Relaxed structures: Pnma SrV2O6(100) on Fd-3m C(110)

1 cell of SrV2O6(100) on 5 of C(110), with [010] along [001]; the film is strained by +0.4% and −2.4% in the plane and +1.5% along its normal. The learned potential PET-MAD placed the film on the substrate, for up to three pairs of terminations. DFT then relaxed up to 6 Å on each side of the interface, with the rest of the substrate held and the rest of the film rigid, and the same atoms of each slab alone.

The interface (110 C, 10 H, 48 O, 8 Sr and 16 V atoms), relaxed in r2SCAN+rVV10:
192
Lattice="0 3.5588 0 -12.5823 0 0 0 0 51.2" pbc="T T F"
H -10.067 1.197 6.819
H -7.551 1.197 6.819
H -5.034 1.197 6.819
H -2.518 1.197 6.819
H -0.001 1.197 6.819
H -11.325 3.25 6.819
H -8.808 3.25 6.819
H -6.292 3.25 6.819
H -3.775 3.25 6.819
H -1.259 3.25 6.819
C -10.066 1.797 7.73
C -7.55 1.797 7.73
C -5.033 1.797 7.73
C -2.517 1.797 7.73
C 0 1.797 7.73
C -11.324 2.65 7.73
C -8.808 2.65 7.73
C -6.291 2.65 7.73
C -3.775 2.65 7.73
C -1.258 2.65 7.73
C -11.325 0.003 8.958
C -8.808 0.003 8.958
C -6.292 0.003 8.958
C -3.775 0.003 8.958
C -1.259 0.003 8.958
C -10.066 0.886 8.959
C -7.55 0.886 8.959
C -5.033 0.886 8.959
C -2.517 0.886 8.959
C 0 0.886 8.959
C -10.066 1.778 10.215
C -7.549 1.778 10.215
C -5.033 1.778 10.215
C -2.516 1.778 10.215
C 0 1.778 10.215
C -11.325 2.669 10.214
C -8.808 2.669 10.214
C -6.292 2.669 10.214
C -3.775 2.669 10.214
C -1.259 2.669 10.214
C -11.324 0 11.469
C -8.808 0 11.469
C -6.291 0 11.469
C -3.775 0 11.469
C -1.258 0 11.469
C -10.066 0.89 11.469
C -7.549 0.89 11.469
C -5.033 0.89 11.469
C -2.517 0.89 11.469
C 0 0.89 11.469
C -10.066 1.779 12.727
C -7.549 1.779 12.727
C -5.033 1.779 12.727
C -2.517 1.779 12.727
C 0 1.779 12.727
C -11.324 2.669 12.727
C -8.808 2.669 12.727
C -6.291 2.669 12.727
C -3.775 2.669 12.727
C -1.258 2.669 12.727
C -11.324 0 13.985
C -8.808 0 13.985
C -6.291 0 13.985
C -3.775 0 13.985
C -1.258 0 13.985
C -10.066 0.89 13.985
C -7.549 0.89 13.985
C -5.033 0.89 13.985
C -2.517 0.89 13.985
C 0 0.89 13.985
C -10.066 1.779 15.244
C -7.549 1.779 15.244
C -5.033 1.779 15.244
C -2.517 1.779 15.244
C 0 1.779 15.244
C -11.324 2.669 15.244
C -8.808 2.669 15.244
C -6.291 2.669 15.244
C -3.775 2.669 15.244
C -1.258 2.669 15.244
C -11.324 0 16.502
C -8.808 0 16.502
C -6.291 0 16.502
C -3.775 0 16.502
C -1.258 0 16.502
C -10.066 0.89 16.502
C -7.549 0.89 16.502
C -5.033 0.89 16.502
C -2.517 0.89 16.502
C 0 0.89 16.502
C -3.777 2.664 17.748
C -1.254 2.663 17.746
C -12.581 1.781 17.762
C -10.061 1.784 17.758
C -7.549 1.783 17.757
C -5.033 1.782 17.763
C -2.516 1.782 17.752
C -11.32 2.665 17.756
C -8.804 2.669 17.754
C -6.294 2.668 17.76
C -8.808 0.036 19.046
C -3.767 0.018 19.038
C -1.262 0.014 19.037
C -7.551 0.859 19.049
C -2.513 0.878 18.99
C -11.321 0.038 19.052
C -6.294 0.036 19.055
C -10.065 0.859 19.051
C -5.03 0.855 19.061
C -0.003 0.857 19.059
C -10.063 1.888 20.11
C -7.552 1.889 20.108
C -11.307 2.568 20.101
C -8.809 2.568 20.1
C -6.306 2.568 20.112
C -3.802 2.564 20.112
C -1.226 2.563 20.108
C -12.573 1.893 20.152
C -5.035 1.892 20.153
C -2.514 1.779 20.253
O -2.491 0.933 21.343
V -2.775 1.027 23.123
O -2.25 2.804 23.262
O -4.409 1.032 23.364
O -7.675 1.037 24.048
Sr -5.889 2.812 24.392
O -1.729 1.026 24.807
O -10.168 1.04 25.104
V -2.18 2.801 25.269
V -8.579 1.04 25.449
O -3.7 2.805 25.799
O -8.239 2.82 25.983
O -5.944 1.03 26.209
O -1.144 2.81 26.659
Sr -12.069 1.036 26.752
O -8.481 1.042 27.553
O -10.571 2.823 27.686
V -5.696 1.026 27.848
V -8.942 2.822 27.957
O -4.075 1.033 28.16
O -6.201 2.804 28.206
O -0.711 1.002 28.909
Sr -2.544 2.813 29.171
O -8.682 2.836 29.601
O -6.503 1.02 29.771
O -10.916 1.135 30.03
V -6.186 2.789 30.28
V -12.476 1.01 30.394
O -4.626 2.914 30.641
O -0.213 2.799 30.902
O -2.399 1.061 31.07
Sr -8.835 1.032 31.5
O -7.002 2.78 31.766
O -12.508 1.016 32.476
O -10.41 2.855 32.51
V -2.619 1.057 32.725
V -12.019 2.783 32.849
O -4.228 0.98 33.062
O -2.127 2.825 33.1
O -7.635 1.059 33.81
Sr -5.803 2.807 34.071
O -12.237 2.78 34.505
O -1.84 1.041 34.672
O -10.015 0.922 34.926
V -2.16 2.831 35.182
V -8.456 1.054 35.292
O -3.719 2.699 35.545
O -8.136 2.821 35.802
O -5.943 1 35.971
Sr -12.094 1.027 36.406
O -1.345 2.839 36.667
O -8.446 1.037 37.352
O -10.564 2.805 37.391
V -5.681 1.013 37.616
V -8.945 2.814 37.714
O -4.056 1.01 37.894
O -6.14 2.793 38.004
O -0.91 1.025 38.881
Sr -2.561 2.8 38.864
O -8.696 2.808 39.342
O -6.4 1.016 39.562
O -10.944 1.03 39.736
V -6.073 2.794 40.11
V -12.459 1.027 40.262
O -4.481 2.792 40.463
O -0.298 2.805 40.731
Sr -8.82 1.024 41.208
O -6.973 2.796 41.503
O -12.293 1.024 42.219
O -10.136 2.801 42.3
V -11.789 2.803 42.66
O -11.969 2.803 44.219

The strained slab of Pnma SrV2O6(100) alone (48 O, 8 Sr and 16 V atoms), relaxed in r2SCAN+rVV10:
72
Lattice="0 3.5588 0 -12.5823 0 0 0 0 36" pbc="T T F"
O -2.625 1.071 6.563
V -2.828 1.071 8.122
O -4.484 1.072 8.476
O -2.332 2.85 8.569
O -7.643 1.076 9.273
Sr -5.802 2.852 9.562
O -1.734 1.071 10.047
O -10.128 1.078 10.329
V -2.161 2.85 10.525
V -8.536 1.078 10.67
O -3.674 2.85 11.06
O -8.209 2.858 11.22
O -5.914 1.067 11.432
Sr -12.048 1.076 11.932
O -1.117 2.85 11.899
O -8.459 1.08 12.785
O -10.555 2.862 12.901
V -5.674 1.062 13.063
V -8.927 2.86 13.167
O -4.055 1.07 13.384
O -6.177 2.841 13.425
O -0.694 1.038 14.12
Sr -2.527 2.85 14.383
O -8.665 2.873 14.813
O -6.486 1.057 14.983
O -10.899 1.172 15.242
V -6.169 2.826 15.492
V -12.459 1.048 15.605
O -4.609 2.951 15.853
O -0.196 2.836 16.114
O -2.382 1.098 16.282
Sr -8.817 1.069 16.712
O -6.984 2.817 16.978
O -12.491 1.053 17.688
O -10.393 2.892 17.722
V -2.602 1.094 17.937
V -12.002 2.82 18.061
O -4.211 1.017 18.274
O -2.11 2.862 18.312
O -7.618 1.096 19.021
Sr -5.786 2.844 19.282
O -12.22 2.817 19.717
O -1.823 1.078 19.884
O -9.998 0.959 20.138
V -2.143 2.868 20.394
V -8.439 1.091 20.504
O -3.702 2.736 20.757
O -8.118 2.858 21.013
O -5.926 1.037 21.183
Sr -12.077 1.064 21.618
O -1.327 2.876 21.879
O -8.429 1.074 22.564
O -10.547 2.842 22.603
V -5.664 1.05 22.828
V -8.928 2.851 22.926
O -4.038 1.047 23.106
O -6.122 2.83 23.216
O -0.893 1.062 24.093
Sr -2.544 2.837 24.076
O -8.679 2.845 24.554
O -6.383 1.053 24.774
O -10.927 1.067 24.948
V -6.056 2.831 25.322
V -12.442 1.064 25.474
O -4.464 2.829 25.675
O -0.281 2.842 25.943
Sr -8.803 1.06 26.419
O -6.956 2.833 26.715
O -12.276 1.061 27.431
O -10.119 2.838 27.512
V -11.772 2.84 27.872
O -11.952 2.84 29.431
